Relaxed structures: amorphous Ge25Sb20Se39Te16

A learned potential made each cell by melting and quenching, and DFT then relaxed it at 0 K.

A cell of the glass, with its volume free (Ge25Sb20Se39Te16), relaxed in r2SCAN+rVV10:
100
Lattice="14.51 0 0 0 14.51 0 0 0 14.51" pbc="T T T"
Ge 13.352 7.309 0.013
Te 13.149 9.86 0.059
Se 1.841 13.157 0.052
Sb 5.18 3.999 0.239
Se 14.289 3.969 0.34
Se 5.974 0.088 0.399
Te 7.125 6.449 0.568
Sb 8.08 12.25 0.674
Se 10.717 12.062 0.948
Te 13.209 0.435 1.084
Ge 1.613 5.263 1.108
Se 11.344 6.495 1.141
Sb 3.488 0.432 1.382
Se 0.662 7.381 1.55
Sb 10.847 9.372 1.733
Ge 14.095 2.569 2.25
Se 8.048 2.93 2.157
Ge 7.004 0.829 2.417
Se 4.247 8.001 2.816
Sb 6.226 9.763 2.775
Se 4.859 4.147 2.878
Ge 13.202 12.183 2.894
Se 8.658 13.707 2.881
Ge 10.554 1.235 3.237
Ge 2.539 4.318 3.167
Ge 7.671 6.315 3.457
Se 1.556 2.172 3.553
Ge 12.326 5.797 3.554
Se 12.476 3.304 3.817
Se 8.301 8.668 3.837
Se 1.149 12.009 3.962
Se 12.345 10.055 4.256
Se 9.969 5.549 4.449
Te 5.6 1.071 4.569
Te 12.243 14.007 4.591
Ge 7.438 3.28 4.65
Te 5.81 11.5 4.949
Se 1.95 5.731 4.984
Ge 3.827 7.243 5.019
Sb 0.278 9.701 5.04
Te 9.484 1.777 5.732
Ge 7.684 14.123 5.78
Sb 0.617 13.555 6.135
Se 13.027 6.945 6.215
Ge 10.539 7.442 6.16
Te 5.783 6.112 6.312
Se 3.185 8.846 6.594
Te 9.851 12.029 6.57
Te 3.335 13.299 6.721
Se 3.222 2.51 6.833
Sb 7.478 10.225 6.826
Se 13.936 3.714 7.542
Te 14.312 11.063 7.507
Ge 5.329 8.309 7.86
Sb 11.416 9.934 7.888
Se 6.649 0.003 8.042
Se 9.907 5.752 7.957
Sb 3.377 4.615 8.319
Ge 13.454 5.93 8.371
Sb 3.268 0.752 8.751
Ge 7.859 6.944 8.868
Sb 7.569 12.247 8.915
Se 0.795 7.304 8.969
Se 0.622 0.324 9.057
Se 3.25 10.773 9.341
Se 5.561 3.685 9.413
Te 10.733 0.137 9.532
Ge 0.109 2.618 9.512
Sb 9.048 2.352 9.591
Te 9.05 9.2 9.742
Ge 11.479 6.096 9.845
Se 12.507 9.997 10.29
Se 2.123 3.482 10.439
Sb 4.365 7.618 10.432
Ge 5.325 11.529 10.363
Ge 11.025 3.812 10.851
Se 8.168 5.731 11.02
Sb 1.345 10.974 11.085
Ge 11.098 8.211 11.258
Se 13.165 2.731 11.381
Sb 1.483 6.681 11.427
Sb 5.671 5.205 11.487
Se 4.691 13.469 11.658
Se 7.782 1.938 11.798
Sb 6.082 9.454 11.982
Ge 10.788 0.088 12.157
Te 12.995 13.036 12.305
Te 8.651 12.87 12.42
Se 13.44 6.181 12.469
Se 1.501 8.973 12.701
Ge 3.155 12.072 12.798
Ge 10.771 10.946 13.108
Se 10.702 3.888 13.248
Sb 0.281 0.551 13.27
Sb 9.493 6.639 13.495
Ge 9.415 1.776 13.63
Se 2.997 2.218 14.205
Se 3.392 5.84 14.157
Se 9.009 9.299 14.222
Te 4.594 10.376 14.171

A cell of the glass, with its volume free (Ge25Sb20Se39Te16), relaxed in r2SCAN+rVV10:
100
Lattice="14.46 0 0 0 14.46 0 0 0 14.46" pbc="T T T"
Te 8.725 6.501 0.032
Ge 10.799 2.899 0.069
Sb 5.927 7.11 0.075
Ge 12.92 7.955 0.337
Se 6.849 9.555 0.38
Se 10.321 0.618 0.505
Sb 11.556 11.563 0.625
Ge 1.843 7.209 0.722
Se 6.628 3.615 0.997
Ge 5.893 1.333 1.092
Se 2.624 5.018 1.066
Se 3.435 8.866 1.225
Se 11.092 9.11 1.347
Sb 1.608 11.032 1.347
Se 3.662 1.698 1.724
Sb 12.441 4.298 1.685
Se 14.427 7.629 2.136
Te 4.14 12.147 2.144
Te 14.364 13.542 2.264
Ge 9.636 0.577 2.82
Te 10.17 12.336 2.989
Te 7.029 0.14 3.12
Te 9.968 4.555 3.113
Sb 5.944 9.211 3.37
Te 5.675 6.382 3.541
Se 12.702 1.878 3.577
Ge 1.454 0.204 4.164
Se 1.691 2.607 4.328
Se 1.211 10.241 4.314
Se 8.419 9.396 4.401
Sb 12.588 12.889 4.546
Sb 3.78 13.404 4.531
Ge 10.479 2.343 4.587
Sb 3.122 7.185 4.8
Sb 13.148 10.034 4.805
Ge 13.983 3.146 5.145
Se 13.634 5.494 5.116
Sb 5.21 3.301 5.151
Se 4.491 9.252 5.684
Se 7.646 3.537 5.943
Ge 2.115 11.754 6.052
Sb 8.189 7.493 6.225
Ge 7.844 11.309 6.272
Ge 3.827 5.213 6.524
Ge 6.053 13.615 6.526
Te 0.464 13.826 6.492
Se 10.307 11.727 6.613
Se 10.746 7.815 6.76
Sb 11.889 4.898 7.041
Sb 10.011 14.319 7.107
Te 4.42 1.448 7.172
Se 13.227 2.58 7.303
Se 13.28 10.245 7.412
Se 1.856 7.892 7.671
Ge 1.146 10.16 7.766
Te 1.983 4.249 8.098
Se 5.29 6.343 8.098
Te 7.514 9.382 8.227
Te 4.437 12.046 8.168
Ge 4.186 8.629 8.372
Sb 7.692 4.235 8.454
Te 7.733 13.704 8.626
Se 9.888 2.746 8.74
Se 11.787 14.37 8.988
Se 12.88 6.165 9.111
Ge 10.968 7.594 9.171
Sb 5.77 2.31 9.521
Ge 9.363 11.119 9.648
Sb 0.136 13.047 9.835
Se 1.229 10.695 10.114
Sb 3.962 4.599 10.152
Se 11.359 9.627 10.345
Se 9.211 6.679 10.46
Te 2.25 0.312 10.589
Sb 4.67 13.244 10.706
Ge 10.85 13.063 10.865
Ge 9.679 2.246 11.054
Se 7.288 10.974 11.232
Sb 3.457 8.785 11.298
Se 9.111 0.1 11.734
Te 5.749 7.179 11.725
Ge 14.003 1.72 11.784
Se 7.86 3.557 11.85
Se 0.862 5.52 11.848
Se 11.664 3.037 12.195
Ge 10.214 7.937 12.379
Te 13.229 13.547 12.366
Se 3.693 3.052 12.5
Ge 1.413 7.659 12.808
Sb 4.352 11.194 12.766
Se 13.928 9.085 12.949
Ge 8.47 9.794 12.965
Se 1.996 12.124 13.416
Se 5.776 0.158 13.527
Ge 1.801 4.058 13.483
Se 9.43 11.907 13.673
Ge 3.259 0.72 13.823
Se 12.141 5.882 14.005
Se 0.286 2.3 14.097
Ge 8.563 3.935 14.13

A cell of the glass, with its volume free (Ge25Sb20Se39Te16), relaxed in r2SCAN+rVV10:
100
Lattice="14.4896 0 0 0 14.4896 0 0 0 14.4896" pbc="T T T"
Ge 10.299 5.585 0.078
Ge 12.79 0.581 0.326
Te 6.134 9.07 0.438
Se 8.211 4.568 0.599
Se 10.099 7.891 0.595
Se 13.72 10.927 0.781
Se 4.95 5.094 1.088
Ge 12.572 7.709 1.279
Ge 1.366 10.006 1.335
Sb 1.865 3.06 1.389
Se 12.252 5.196 1.364
Se 11.617 13.49 1.61
Se 0.222 0.967 1.744
Se 2.848 11.689 2.032
Ge 6.95 6.243 2.112
Ge 8.718 10.182 2.137
Se 1.578 8.067 2.638
Te 3.875 1.573 2.745
Se 8.631 1.405 2.884
Ge 9.306 3.74 2.944
Te 7.359 12.457 3.137
Se 10.971 10.61 3.293
Ge 10.423 14.413 3.526
Sb 0.614 3.908 3.859
Ge 11.123 8.275 4.107
Se 7.158 4.613 4.155
Se 5.1 8.853 4.247
Se 2.793 5.195 4.435
Ge 2.698 9.282 4.443
Se 14.308 11.64 4.413
Ge 2.304 11.848 4.45
Se 8.706 8.101 4.594
Se 12.14 1.046 4.824
Ge 9.551 12.332 4.809
Sb 5.507 11.336 5.029
Sb 1.563 1.471 5.104
Ge 10.806 4.198 5.145
Sb 3.978 2.993 5.258
Sb 12.946 5.962 5.268
Ge 8.893 5.867 5.382
Se 4.717 14.407 6.236
Se 8.744 0.154 6.445
Te 1.77 7.689 6.367
Se 12.039 8.172 6.546
Ge 14.324 11.534 6.755
Te 7.404 10.823 7.076
Sb 11.195 0.778 7.226
Te 11.804 11.714 7.434
Te 14.424 2.14 7.471
Ge 13.26 4.467 7.504
Ge 9.775 8.772 7.638
Sb 5.911 7.877 7.662
Ge 1.249 9.781 7.75
Se 3.473 10.714 7.847
Se 0.711 13.523 7.821
Se 7.102 2.924 7.875
Te 10.712 3.694 7.857
Te 8.315 6.341 7.995
Ge 5.672 1.116 8.064
Te 4.205 5.643 8.154
Ge 8.617 12.961 8.272
Sb 3.211 13.242 8.376
Se 3.827 1.991 9.346
Se 6.615 13.919 9.527
Se 13.964 5.318 9.672
Te 14.458 8.898 9.797
Sb 5.53 3.97 10.041
Ge 6.029 8.345 10.331
Te 10.523 8.755 10.347
Sb 11.387 11.449 10.254
Ge 8.596 0.911 10.41
Se 12.346 2.049 10.646
Sb 0.321 3 10.596
Sb 2.168 6.574 10.625
Ge 14.099 11.341 10.872
Se 3.768 8.746 10.954
Se 6.84 10.556 11.101
Te 2.598 12.638 11.446
Te 7.025 6.412 11.843
Se 9.277 13.44 11.825
Se 3.379 4.577 11.871
Sb 4.641 0.255 11.976
Se 10.582 5.187 12.207
Te 7.285 2.126 12.478
Ge 12.048 3.38 12.57
Se 13.705 14.12 12.846
Sb 4.786 10.746 12.882
Ge 14.029 10.052 13.049
Se 14.308 3.947 13.115
Se 13.174 7.718 13.102
Sb 8.475 9.279 13.102
Se 2.741 1.499 13.304
Sb 1.076 6.657 13.435
Se 1.909 9.38 13.545
Sb 4.725 6.722 13.629
Sb 1.545 13.763 14.001
Sb 8.342 14.347 14.01
Te 5.65 13.221 14.237
Se 11.071 2.148 14.344
Se 9.377 11.337 14.45

A cell of the glass, with its volume free (Ge25Sb20Se39Te16), relaxed in r2SCAN+rVV10:
100
Lattice="14.4517 0 0 0 14.4517 0 0 0 14.4517" pbc="T T T"
Ge 6.395 1.674 0.024
Sb 5.373 11.843 0.171
Ge 13.717 8.853 0.367
Sb 8.782 9.635 0.519
Se 7.397 13.725 0.633
Se 13.991 12.843 1.109
Sb 11.845 14.347 1.127
Se 2.329 5.356 1.322
Sb 10.977 6.333 1.351
Se 7.977 4.492 1.464
Ge 2.363 9.917 1.512
Se 4.87 2.11 1.907
Sb 4.613 6.501 1.913
Se 6.687 10.479 2.047
Ge 13.039 10.773 2.03
Te 3.431 12.497 2.312
Sb 9.787 2.72 2.441
Te 13.465 7.115 2.488
Te 10.296 11.861 2.525
Se 9.544 8.009 2.862
Ge 7.683 12.765 2.913
Ge 6.458 3.455 2.967
Te 3.128 8.257 3.524
Te 12.159 0.899 3.755
Te 11.188 4.667 4.033
Se 0.053 10.581 3.992
Se 5.269 5.197 4.137
Se 8.009 2.045 4.202
Sb 13.951 3.823 4.259
Sb 5.231 12.128 4.592
Sb 8.583 6.474 4.819
Ge 10.655 10.491 4.821
Sb 12.887 8.714 4.928
Sb 6.628 8.627 4.985
Ge 10.171 13.804 5.16
Te 0.939 13.917 5.438
Se 2.603 3.216 5.658
Te 0.23 6.183 5.828
Te 4.986 0.121 5.871
Te 8.28 10.679 6.05
Se 11.753 12.201 6.172
Te 3.308 10.816 6.294
Se 13.256 2.698 6.519
Ge 1.051 1.735 6.633
Se 10.322 7.454 6.583
Se 6.275 3.444 6.8
Ge 3.336 6.827 7.255
Ge 2.791 13.304 7.318
Se 9.778 0.455 7.522
Te 6.078 7.501 7.491
Ge 3.996 2.931 7.763
Se 9.63 3.8 7.756
Ge 7.128 0.664 7.91
Ge 13.587 5.073 7.969
Ge 11.089 5.649 8.011
Sb 13.078 9.723 8.309
Ge 0.439 11.887 8.374
Sb 7.368 4.638 8.791
Sb 4.847 9.92 8.872
Sb 10.272 12.718 8.916
Se 3.515 5.032 9.029
Se 2.618 8.632 8.951
Se 6.991 12.841 9.042
Te 1.422 1.403 9.198
Se 14.098 7.448 9.262
Te 13.019 13.575 9.462
Te 9.132 8.707 9.876
Sb 0.876 4.061 10.128
Ge 10.538 6.476 10.292
Te 7.121 2.166 10.568
Ge 1.533 11.901 10.707
Se 12.718 3.253 10.791
Ge 9.915 2.73 10.932
Sb 11.891 10.044 10.949
Se 5.346 8.05 11.029
Se 3.889 11.524 11.073
Ge 12.585 7.47 11.262
Se 10.004 13.909 11.267
Sb 7.416 13.787 11.38
Se 9.09 5.104 11.49
Sb 4.126 2.369 11.583
Ge 7.447 8.714 11.944
Se 1.832 6.488 12.09
Ge 3.246 9.165 12.112
Se 14.347 10.636 12.196
Se 1.421 13.797 12.211
Sb 13.421 13.141 12.548
Se 1.701 2.825 12.796
Se 7.664 10.937 12.765
Se 5.033 4.455 12.933
Ge 12.449 2.995 13.127
Ge 14.116 6.887 13.147
Se 4.582 0.444 13.228
Se 10.203 2.435 13.47
Ge 2.76 4.801 13.535
Se 7.812 7.416 13.877
Se 11.403 8.368 13.983
Se 13.413 4.887 14.333
Se 13.711 1.378 14.361
Se 4.274 9.183 14.421

A cell of the glass, with its volume free (Ge25Sb20Se39Te16), relaxed in r2SCAN+rVV10:
100
Lattice="14.4735 0 0 0 14.4735 0 0 0 14.4735" pbc="T T T"
Te 10.659 10.665 0.049
Ge 6.275 13.339 0
Sb 7.42 1.298 0.265
Te 0.836 0.788 0.422
Ge 12.706 5.213 0.725
Ge 3.463 7.494 0.664
Ge 1.709 3.178 1.178
Se 5.753 7.857 1.301
Sb 9.535 12.932 1.429
Ge 4.148 2.797 1.482
Se 6.648 11.627 1.633
Se 11.298 0.375 1.739
Se 9.336 7.293 1.717
Se 13.315 8.348 1.707
Ge 11.143 8.983 2.036
Se 13.705 12.314 2.02
Te 10.718 3.494 2.373
Se 2.145 6.622 2.449
Se 5.446 4.493 2.511
Sb 2.177 13.665 2.458
Te 4.712 0.61 2.745
Te 14.461 3.873 2.966
Ge 10.02 5.662 3.533
Ge 5.843 9.415 3.476
Sb 0.203 10.403 3.524
Se 3.557 10.223 3.553
Sb 8.33 2.62 3.667
Ge 3.823 5.604 3.846
Se 9.58 12.132 3.924
Ge 11.7 14.159 4.08
Ge 10.654 9.983 4.234
Ge 13.585 1.644 4.312
Se 1.298 0.434 4.625
Se 11.582 6.886 4.753
Se 8.221 4.949 4.889
Se 6.116 13.061 5.067
Te 5.334 7.241 5.174
Se 12.768 10.159 5.327
Te 9.84 1.144 5.482
Se 2.738 4.384 5.537
Sb 14.348 12.605 5.601
Ge 3.756 2.108 5.826
Se 1.413 7.936 5.774
Ge 3.521 9.323 5.868
Ge 6.119 10.794 6.022
Sb 9.562 8.261 6.065
Se 13.87 2.284 6.75
Sb 13.668 4.923 6.671
Se 8.552 10.843 6.851
Se 6.11 2.752 6.96
Sb 5.663 14.155 7.341
Te 1.567 11.66 7.672
Se 11.399 8.215 7.938
Se 11.413 4.753 8.028
Se 2.616 2.09 8.146
Sb 0.625 8.319 8.201
Sb 11.339 2.195 8.258
Sb 4.132 6.283 8.38
Se 6.346 7.748 8.435
Te 8.401 13.919 8.441
Te 5.142 11.485 8.6
Se 0.608 5.666 8.747
Se 11.534 12.226 8.765
Ge 4.726 2.723 8.895
Ge 7.762 11.356 9.078
Ge 0.752 13.622 9.41
Te 8.624 3.325 9.47
Ge 11.228 9.998 9.546
Se 4.949 4.637 10.247
Te 2.824 8.064 10.193
Se 5.323 0.88 10.352
Ge 7.725 1.057 10.421
Ge 5.525 8.996 10.415
Se 12.666 1.739 10.502
Ge 13.322 12.342 10.49
Sb 8.491 7.059 10.658
Te 13.336 9.708 11.074
Sb 9.028 9.891 11.058
Se 1.997 12.603 11.339
Sb 13.374 4.064 11.523
Se 1.439 3.3 11.74
Sb 10.149 3.332 12.026
Se 6.392 7.325 12.17
Te 7.045 12.407 12.204
Se 10.485 7.598 12.381
Sb 2.78 0.225 12.586
Sb 9.226 0.551 12.57
Sb 4.198 10.568 12.847
Te 12.669 13.425 12.815
Se 3.663 5.827 13.429
Te 5.202 2.57 13.558
Se 8.451 4.586 13.612
Se 14.366 6.333 13.629
Ge 1.576 4.697 13.674
Se 12.619 3.079 13.858
Sb 6.726 9.741 14.097
Ge 10.353 5.973 14.187
Ge 13.404 11.15 14.216
Se 2.344 9.434 14.343
Se 3.857 12.873 14.315

A cell of the glass, with its volume free (Ge25Sb20Se39Te16), relaxed in r2SCAN+rVV10:
100
Lattice="14.4933 0 0 0 14.4933 0 0 0 14.4933" pbc="T T T"
Se 6.086 6.7 0.324
Sb 6.342 3.56 0.372
Se 12.78 7.525 0.401
Sb 5.835 9.362 0.445
Se 9.894 9.071 0.877
Ge 0.27 6.38 1.043
Te 5.362 12.573 1.107
Ge 1.476 2.871 1.295
Te 0.42 0.531 1.549
Se 14.012 4.174 1.587
Se 2.341 10.507 1.565
Sb 8.65 4.577 1.775
Ge 7.907 13.517 1.867
Te 11.518 12.746 2.224
Ge 9.95 10.722 2.643
Sb 0.083 10.103 2.738
Ge 3.649 0.343 2.782
Ge 5.36 3.021 2.856
Se 4.016 7.114 2.927
Te 9.477 2.188 3.018
Se 11.445 5.804 3.219
Se 7.771 11.298 3.228
Se 2.905 2.845 3.34
Se 0.249 7.428 3.327
Sb 4.161 11.191 3.372
Se 7.74 7.729 3.491
Se 5.873 0.901 3.799
Sb 11.785 3.378 4.126
Ge 5.84 6.611 4.365
Se 11.01 9.611 4.46
Se 6.445 4.327 4.583
Ge 2.298 7.09 4.631
Te 2.634 13.159 4.76
Se 0.284 3.974 5.406
Ge 11.065 6.498 5.481
Se 8.555 14.056 5.559
Te 13.794 0.169 5.743
Sb 9.066 8.313 5.66
Se 2.182 9.258 5.694
Sb 2.671 4.8 6.144
Se 12.964 7.604 6.405
Se 10.956 4.304 6.513
Se 5.356 6.964 6.676
Te 5.667 11.129 6.724
Sb 8.856 11.838 6.844
Ge 0.37 2.121 6.983
Ge 4.137 9.001 7.01
Ge 4.304 13.67 6.981
Ge 13.938 12.34 7.317
Ge 8.407 0.784 7.65
Ge 13.401 5.353 7.616
Sb 6.287 2.535 7.699
Se 2.602 2.1 7.788
Se 11.375 11.927 7.78
Sb 10.976 1.397 8.182
Te 1.676 6.179 8.406
Se 2.614 12.623 8.458
Te 7.865 4.567 8.848
Se 13.825 2.808 9.051
Sb 11.689 8.843 9.062
Te 7.952 13.169 9.197
Se 3.824 8.812 9.324
Se 14.171 9.528 9.252
Se 7.902 9.522 9.432
Se 13.862 13.412 9.571
Sb 5.598 10.739 9.683
Te 11.726 6.072 9.836
Sb 1.649 3.751 9.92
Sb 11.138 13.531 9.924
Se 5.258 1.921 9.981
Sb 10.239 3.127 10.356
Ge 2.845 13.14 10.763
Ge 13.849 11.235 11.024
Ge 6.63 3.63 11.2
Se 4.725 5.475 11.259
Se 8.759 1.295 11.399
Se 11.091 9.632 11.571
Te 0.421 6.274 11.669
Ge 8.777 9.106 11.665
Se 1.833 11.206 11.724
Te 1.479 0.643 11.823
Se 8.397 6.755 11.849
Se 4.954 13.242 11.894
Te 12.712 2.705 12.272
Ge 6.078 6.953 12.44
Se 5.03 9.139 12.42
Ge 12.382 5.492 12.524
Se 12.461 13.681 13
Ge 9.46 1.723 13.702
Sb 2.32 6.499 13.746
Te 2.899 3.727 13.817
Te 8.647 12.566 13.764
Se 9.664 4.152 13.893
Ge 8.22 10.051 13.939
Sb 1.167 13.102 13.893
Sb 3.745 14.417 13.919
Ge 11.517 11.709 14.175
Ge 11.907 1.141 14.438
Sb 13.951 9.808 14.45
Se 7.179 1.162 14.483
